Relaxed structures from a DFT study of SF6 adsorbed on bare TiN(100)

They can include metastable forms and reference structures, such as a clean host or a free molecule. Learned potentials proposed many of the starting structures, and made any amorphous part.

A slab (F6N52STi52), relaxed in r2SCAN+rVV10 with the first 52 atoms held:
111
Lattice="10.77 0 0 0 10.77 0 0 0 27" pbc="T T F"
N 0 0 5
Ti 2.071 0.414 5
N 4.142 0.828 5
Ti 6.213 1.243 5
N 8.285 1.657 5
Ti 10.356 2.071 5
N 1.657 2.485 5
Ti 3.728 2.9 5
N 5.799 3.314 5
Ti 7.87 3.728 5
N 9.941 4.142 5
Ti 1.243 4.557 5
N 3.314 4.971 5
Ti 5.385 5.385 5
N 7.456 5.799 5
Ti 9.527 6.213 5
N 0.828 6.628 5
Ti 2.9 7.042 5
N 4.971 7.456 5
Ti 7.042 7.87 5
N 9.113 8.285 5
Ti 0.414 8.699 5
N 2.485 9.113 5
Ti 4.557 9.527 5
N 6.628 9.941 5
Ti 8.699 10.356 5
Ti 0 0 7.112
N 2.071 0.414 7.112
Ti 4.142 0.828 7.112
N 6.213 1.243 7.112
Ti 8.285 1.657 7.112
N 10.356 2.071 7.112
Ti 1.657 2.485 7.112
N 3.728 2.9 7.112
Ti 5.799 3.314 7.112
N 7.87 3.728 7.112
Ti 9.941 4.142 7.112
N 1.243 4.557 7.112
Ti 3.314 4.971 7.112
N 5.385 5.385 7.112
Ti 7.456 5.799 7.112
N 9.527 6.213 7.112
Ti 0.828 6.628 7.112
N 2.9 7.042 7.112
Ti 4.971 7.456 7.112
N 7.042 7.87 7.112
Ti 9.113 8.285 7.112
N 0.414 8.699 7.112
Ti 2.485 9.113 7.112
N 4.557 9.527 7.112
Ti 6.628 9.941 7.112
N 8.699 10.356 7.112
Ti 2.08 0.39 9.217
N 4.144 0.822 9.238
Ti 6.219 1.213 9.216
N 8.284 1.654 9.237
Ti 10.358 2.072 9.225
N 1.659 2.481 9.237
Ti 3.729 2.898 9.22
N 5.799 3.311 9.237
Ti 7.871 3.723 9.221
N 9.941 4.143 9.236
Ti 1.241 4.563 9.221
N 3.313 4.978 9.239
Ti 5.381 5.405 9.219
N 7.453 5.805 9.239
Ti 9.523 6.214 9.223
N 0.831 6.632 9.239
Ti 2.909 7.07 9.225
Ti 7.02 7.892 9.223
N 9.113 8.285 9.241
Ti 0.435 8.703 9.219
Ti 4.559 9.51 9.238
Ti 8.68 10.352 9.221
N 10.768 10.768 9.24
N 4.97 7.456 9.256
N 2.49 9.114 9.273
N 6.624 9.939 9.273
Ti 0.009 0.001 11.226
Ti 4.142 0.833 11.223
Ti 8.282 1.654 11.229
Ti 1.657 2.492 11.224
Ti 5.797 3.318 11.22
Ti 9.942 4.143 11.229
Ti 3.315 4.963 11.225
Ti 7.458 5.793 11.225
Ti 0.828 6.631 11.228
Ti 9.106 8.285 11.225
N 2.067 0.432 11.339
N 6.211 1.258 11.336
N 5.389 5.365 11.34
N 2.888 7.028 11.333
Ti 4.972 7.445 11.345
N 7.058 7.862 11.334
N 0.404 8.697 11.348
N 4.555 9.533 11.326
N 8.71 10.359 11.349
N 10.357 2.073 11.376
N 3.728 2.9 11.375
N 7.87 3.726 11.377
N 1.241 4.557 11.377
N 9.526 6.212 11.375
Ti 2.478 9.116 11.467
Ti 6.635 9.945 11.466
F 2.526 9.176 13.348
F 6.566 9.985 13.347
F 5.001 7.298 13.397
S 4.69 8.883 14.521
F 3.709 7.967 15.311
F 5.949 8.41 15.305
F 4.451 10.107 15.533

A slab (F6N52STi52), relaxed in r2SCAN+rVV10 with the first 52 atoms held:
111
Lattice="10.77 0 0 0 10.77 0 0 0 27" pbc="T T F"
N 0 0 5
Ti 2.071 0.414 5
N 4.142 0.828 5
Ti 6.213 1.243 5
N 8.285 1.657 5
Ti 10.356 2.071 5
N 1.657 2.485 5
Ti 3.728 2.9 5
N 5.799 3.314 5
Ti 7.87 3.728 5
N 9.941 4.142 5
Ti 1.243 4.557 5
N 3.314 4.971 5
Ti 5.385 5.385 5
N 7.456 5.799 5
Ti 9.527 6.213 5
N 0.828 6.628 5
Ti 2.9 7.042 5
N 4.971 7.456 5
Ti 7.042 7.87 5
N 9.113 8.285 5
Ti 0.414 8.699 5
N 2.485 9.113 5
Ti 4.557 9.527 5
N 6.628 9.941 5
Ti 8.699 10.356 5
Ti 0 0 7.112
N 2.071 0.414 7.112
Ti 4.142 0.828 7.112
N 6.213 1.243 7.112
Ti 8.285 1.657 7.112
N 10.356 2.071 7.112
Ti 1.657 2.485 7.112
N 3.728 2.9 7.112
Ti 5.799 3.314 7.112
N 7.87 3.728 7.112
Ti 9.941 4.142 7.112
N 1.243 4.557 7.112
Ti 3.314 4.971 7.112
N 5.385 5.385 7.112
Ti 7.456 5.799 7.112
N 9.527 6.213 7.112
Ti 0.828 6.628 7.112
N 2.9 7.042 7.112
Ti 4.971 7.456 7.112
N 7.042 7.87 7.112
Ti 9.113 8.285 7.112
N 0.414 8.699 7.112
Ti 2.485 9.113 7.112
N 4.557 9.527 7.112
Ti 6.628 9.941 7.112
N 8.699 10.356 7.112
N 10.765 0.006 9.239
Ti 2.063 0.412 9.225
N 4.148 0.833 9.239
Ti 6.236 1.283 9.213
Ti 10.316 2.094 9.214
N 1.653 2.485 9.243
Ti 3.755 2.905 9.213
Ti 7.87 3.728 9.239
Ti 1.216 4.551 9.212
N 3.318 4.971 9.243
Ti 5.425 5.362 9.214
Ti 9.505 6.173 9.213
N 0.823 6.623 9.239
Ti 2.908 7.045 9.225
N 4.976 7.45 9.239
Ti 7.047 7.843 9.212
N 9.113 8.281 9.242
Ti 0.417 8.691 9.226
N 2.485 9.113 9.233
Ti 4.554 9.535 9.226
N 6.628 9.945 9.242
Ti 8.694 10.383 9.212
N 8.282 1.663 9.271
N 5.805 3.316 9.271
N 9.935 4.14 9.271
N 7.458 5.793 9.271
Ti 4.132 0.827 11.224
Ti 1.653 2.485 11.221
Ti 3.318 4.971 11.221
Ti 0.838 6.629 11.224
Ti 4.97 7.466 11.225
Ti 9.113 8.281 11.22
Ti 2.485 9.113 11.231
Ti 6.627 9.945 11.22
Ti 0.001 10.76 11.225
N 6.205 1.227 11.306
N 10.367 2.065 11.316
N 3.71 2.897 11.323
N 7.87 3.728 11.316
N 1.26 4.559 11.323
N 5.373 5.391 11.316
N 9.536 6.229 11.306
N 7.039 7.888 11.322
N 8.701 10.338 11.322
N 2.069 0.416 11.373
N 2.902 7.04 11.373
N 0.413 8.697 11.373
N 4.558 9.529 11.373
Ti 8.286 1.65 11.539
Ti 5.792 3.311 11.539
Ti 9.948 4.145 11.539
Ti 7.455 5.806 11.539
F 8.273 1.562 13.323
F 5.72 3.26 13.324
F 10.019 4.195 13.324
F 7.468 5.894 13.323
S 7.871 3.728 15.533
F 7.182 2.73 16.589
F 8.56 4.728 16.586

A slab (F6N52STi52), relaxed in r2SCAN+rVV10 with the first 52 atoms held:
111
Lattice="10.77 0 0 0 10.77 0 0 0 27" pbc="T T F"
N 0 0 5
Ti 2.071 0.414 5
N 4.142 0.828 5
Ti 6.213 1.243 5
N 8.285 1.657 5
Ti 10.356 2.071 5
N 1.657 2.485 5
Ti 3.728 2.9 5
N 5.799 3.314 5
Ti 7.87 3.728 5
N 9.941 4.142 5
Ti 1.243 4.557 5
N 3.314 4.971 5
Ti 5.385 5.385 5
N 7.456 5.799 5
Ti 9.527 6.213 5
N 0.828 6.628 5
Ti 2.9 7.042 5
N 4.971 7.456 5
Ti 7.042 7.87 5
N 9.113 8.285 5
Ti 0.414 8.699 5
N 2.485 9.113 5
Ti 4.557 9.527 5
N 6.628 9.941 5
Ti 8.699 10.356 5
Ti 0 0 7.112
N 2.071 0.414 7.112
Ti 4.142 0.828 7.112
N 6.213 1.243 7.112
Ti 8.285 1.657 7.112
N 10.356 2.071 7.112
Ti 1.657 2.485 7.112
N 3.728 2.9 7.112
Ti 5.799 3.314 7.112
N 7.87 3.728 7.112
Ti 9.941 4.142 7.112
N 1.243 4.557 7.112
Ti 3.314 4.971 7.112
N 5.385 5.385 7.112
Ti 7.456 5.799 7.112
N 9.527 6.213 7.112
Ti 0.828 6.628 7.112
N 2.9 7.042 7.112
Ti 4.971 7.456 7.112
N 7.042 7.87 7.112
Ti 9.113 8.285 7.112
N 0.414 8.699 7.112
Ti 2.485 9.113 7.112
N 4.557 9.527 7.112
Ti 6.628 9.941 7.112
N 8.699 10.356 7.112
Ti 2.076 0.415 9.221
N 4.145 0.828 9.237
Ti 6.218 1.224 9.221
N 8.284 1.657 9.241
Ti 10.355 2.067 9.223
N 1.656 2.485 9.236
Ti 3.728 2.902 9.225
N 5.801 3.311 9.24
Ti 7.866 3.749 9.219
N 9.937 4.145 9.239
Ti 1.236 4.555 9.221
N 3.318 4.973 9.237
Ti 5.408 5.394 9.217
Ti 9.5 6.222 9.226
N 0.822 6.627 9.239
Ti 2.901 7.043 9.22
N 4.977 7.458 9.238
Ti 7.059 7.874 9.238
Ti 0.394 8.694 9.219
N 2.489 9.113 9.237
Ti 4.587 9.533 9.216
Ti 8.677 10.334 9.223
N 10.764 10.767 9.239
N 7.455 5.804 9.273
N 9.113 8.284 9.256
N 6.63 9.938 9.273
Ti 0.006 0.002 11.225
Ti 4.145 0.826 11.229
Ti 8.284 1.65 11.225
Ti 1.656 2.485 11.229
Ti 5.798 3.323 11.226
Ti 9.938 4.141 11.228
Ti 3.307 4.97 11.224
Ti 0.836 6.629 11.225
Ti 4.966 7.456 11.223
Ti 2.481 9.111 11.22
N 6.21 1.254 11.348
N 7.872 3.718 11.349
N 5.367 5.38 11.339
N 9.542 6.202 11.333
N 7.036 7.869 11.325
Ti 9.124 8.287 11.345
N 0.434 8.703 11.34
N 4.541 9.525 11.336
N 8.707 10.372 11.334
N 2.073 0.414 11.377
N 10.357 2.07 11.375
N 3.726 2.901 11.376
N 1.242 4.555 11.377
N 2.899 7.042 11.375
Ti 7.453 5.791 11.461
Ti 6.625 9.948 11.47
F 7.392 5.838 13.347
F 6.586 9.879 13.347
F 9.271 8.317 13.398
S 7.691 7.965 14.519
F 8.624 6.988 15.29
F 8.142 9.217 15.326
F 6.47 7.685 15.525

A slab (F6N52STi52), relaxed in rev-vdW-DF2 with the first 52 atoms held:
111
Lattice="10.7851 0 0 0 10.7851 0 0 0 27.0378" pbc="T T F"
N 0 0 5.007
Ti 2.074 0.415 5.007
N 4.148 0.829 5.007
Ti 6.222 1.245 5.007
N 8.297 1.659 5.007
Ti 10.37 2.074 5.007
N 1.659 2.489 5.007
Ti 3.733 2.904 5.007
N 5.807 3.319 5.007
Ti 7.881 3.733 5.007
N 9.955 4.148 5.007
Ti 1.245 4.563 5.007
N 3.319 4.978 5.007
Ti 5.393 5.393 5.007
N 7.466 5.807 5.007
Ti 9.54 6.222 5.007
N 0.829 6.637 5.007
Ti 2.904 7.052 5.007
N 4.978 7.466 5.007
Ti 7.052 7.881 5.007
N 9.126 8.297 5.007
Ti 0.415 8.711 5.007
N 2.489 9.126 5.007
Ti 4.563 9.54 5.007
N 6.637 9.955 5.007
Ti 8.711 10.37 5.007
Ti 0 0 7.122
N 2.074 0.415 7.122
Ti 4.148 0.829 7.122
N 6.222 1.245 7.122
Ti 8.297 1.659 7.122
N 10.37 2.074 7.122
Ti 1.659 2.489 7.122
N 3.733 2.904 7.122
Ti 5.807 3.319 7.122
N 7.881 3.733 7.122
Ti 9.955 4.148 7.122
N 1.245 4.563 7.122
Ti 3.319 4.978 7.122
N 5.393 5.393 7.122
Ti 7.466 5.807 7.122
N 9.54 6.222 7.122
Ti 0.829 6.637 7.122
N 2.904 7.052 7.122
Ti 4.978 7.466 7.122
N 7.052 7.881 7.122
Ti 9.126 8.297 7.122
N 0.415 8.711 7.122
Ti 2.489 9.126 7.122
N 4.563 9.54 7.122
Ti 6.637 9.955 7.122
N 8.711 10.37 7.122
Ti 2.067 0.412 9.232
Ti 6.245 1.284 9.224
Ti 10.33 2.097 9.225
Ti 3.76 2.909 9.221
Ti 1.217 4.558 9.221
Ti 5.432 5.37 9.225
Ti 9.518 6.182 9.224
Ti 2.911 7.055 9.232
Ti 7.057 7.854 9.221
Ti 0.418 8.704 9.233
N 2.489 9.126 9.246
Ti 4.56 9.547 9.232
Ti 8.706 10.398 9.221
N 10.78 0.006 9.252
N 4.154 0.834 9.251
N 8.294 1.666 9.286
N 1.655 2.489 9.255
N 5.814 3.321 9.286
Ti 7.881 3.733 9.251
N 9.949 4.145 9.286
N 3.322 4.978 9.255
N 7.469 5.801 9.286
N 0.824 6.633 9.251
N 4.982 7.46 9.252
N 9.126 8.293 9.254
N 6.637 9.959 9.254
Ti 4.138 0.827 11.237
Ti 1.657 2.488 11.233
Ti 3.32 4.979 11.233
Ti 0.839 6.64 11.237
Ti 4.975 7.476 11.238
Ti 9.127 8.295 11.232
Ti 2.489 9.126 11.244
Ti 6.635 9.957 11.232
Ti 0.002 10.776 11.238
N 6.213 1.229 11.323
N 10.382 2.067 11.332
N 3.715 2.901 11.336
N 7.881 3.733 11.334
N 1.262 4.566 11.337
N 5.38 5.399 11.332
N 9.549 6.237 11.323
N 7.049 7.899 11.337
N 8.714 10.353 11.337
N 2.072 0.416 11.387
N 2.905 7.051 11.386
N 0.413 8.71 11.387
N 4.564 9.542 11.387
Ti 8.298 1.649 11.551
Ti 5.797 3.315 11.55
Ti 9.966 4.151 11.55
Ti 7.465 5.818 11.551
F 5.714 3.267 13.348
F 10.047 4.198 13.348
F 7.472 5.907 13.35
F 8.291 1.559 13.35
S 7.882 3.733 15.608
F 7.227 2.694 16.67
F 8.537 4.775 16.667

A slab (F6N52STi52), relaxed in vdW-DF2 with the first 52 atoms held:
111
Lattice="11.0371 0 0 0 11.0371 0 0 0 27.6696" pbc="T T F"
N 0 0 5.124
Ti 2.122 0.424 5.124
N 4.245 0.849 5.124
Ti 6.367 1.274 5.124
N 8.491 1.698 5.124
Ti 10.613 2.122 5.124
N 1.698 2.547 5.124
Ti 3.821 2.972 5.124
N 5.943 3.396 5.124
Ti 8.065 3.821 5.124
N 10.188 4.245 5.124
Ti 1.274 4.67 5.124
N 3.396 5.094 5.124
Ti 5.519 5.519 5.124
N 7.641 5.943 5.124
Ti 9.763 6.367 5.124
N 0.849 6.792 5.124
Ti 2.972 7.217 5.124
N 5.094 7.641 5.124
Ti 7.217 8.065 5.124
N 9.339 8.491 5.124
Ti 0.424 8.915 5.124
N 2.547 9.339 5.124
Ti 4.67 9.763 5.124
N 6.792 10.188 5.124
Ti 8.915 10.613 5.124
Ti 0 0 7.288
N 2.122 0.424 7.288
Ti 4.245 0.849 7.288
N 6.367 1.274 7.288
Ti 8.491 1.698 7.288
N 10.613 2.122 7.288
Ti 1.698 2.547 7.288
N 3.821 2.972 7.288
Ti 5.943 3.396 7.288
N 8.065 3.821 7.288
Ti 10.188 4.245 7.288
N 1.274 4.67 7.288
Ti 3.396 5.094 7.288
N 5.519 5.519 7.288
Ti 7.641 5.943 7.288
N 9.763 6.367 7.288
Ti 0.849 6.792 7.288
N 2.972 7.217 7.288
Ti 5.094 7.641 7.288
N 7.217 8.065 7.288
Ti 9.339 8.491 7.288
N 0.424 8.915 7.288
Ti 2.547 9.339 7.288
N 4.67 9.763 7.288
Ti 6.792 10.188 7.288
N 8.915 10.613 7.288
Ti 2.111 0.422 9.449
Ti 6.399 1.328 9.45
Ti 3.857 2.979 9.442
Ti 1.237 4.662 9.442
Ti 2.983 7.218 9.449
Ti 7.223 8.028 9.442
Ti 0.427 8.904 9.449
Ti 4.667 9.774 9.449
Ti 8.908 10.65 9.442
N 11.031 0.006 9.479
N 4.251 0.855 9.478
N 8.488 1.706 9.498
Ti 10.558 2.155 9.451
N 1.693 2.547 9.482
N 5.95 3.399 9.498
Ti 8.065 3.82 9.492
N 10.181 4.242 9.498
N 3.401 5.094 9.482
Ti 5.573 5.486 9.451
N 7.644 5.935 9.498
Ti 9.732 6.313 9.45
N 0.843 6.786 9.478
N 5.1 7.635 9.479
N 9.339 8.485 9.481
N 2.547 9.339 9.472
N 6.792 10.193 9.481
Ti 4.232 0.846 11.504
Ti 1.692 2.547 11.499
Ti 3.402 5.094 11.499
Ti 0.862 6.795 11.504
Ti 5.091 7.654 11.505
Ti 9.339 8.485 11.498
Ti 2.547 9.339 11.512
Ti 6.792 10.193 11.498
Ti 0.003 11.024 11.505
N 2.121 0.426 11.639
N 6.363 1.262 11.582
N 10.621 2.12 11.592
N 3.805 2.969 11.593
N 8.065 3.82 11.598
N 1.289 4.672 11.593
N 5.51 5.521 11.592
N 9.768 6.379 11.582
N 2.973 7.214 11.639
N 7.214 8.08 11.593
N 0.422 8.914 11.639
N 4.671 9.764 11.639
N 8.917 10.598 11.593
Ti 8.498 1.685 11.864
Ti 5.931 3.388 11.863
Ti 10.2 4.253 11.863
Ti 7.633 5.956 11.864
F 8.485 1.6 13.685
F 5.852 3.342 13.684
F 10.277 4.298 13.684
F 7.647 6.041 13.685
S 8.066 3.821 15.932
F 7.392 2.762 17.014
F 8.74 4.881 17.011
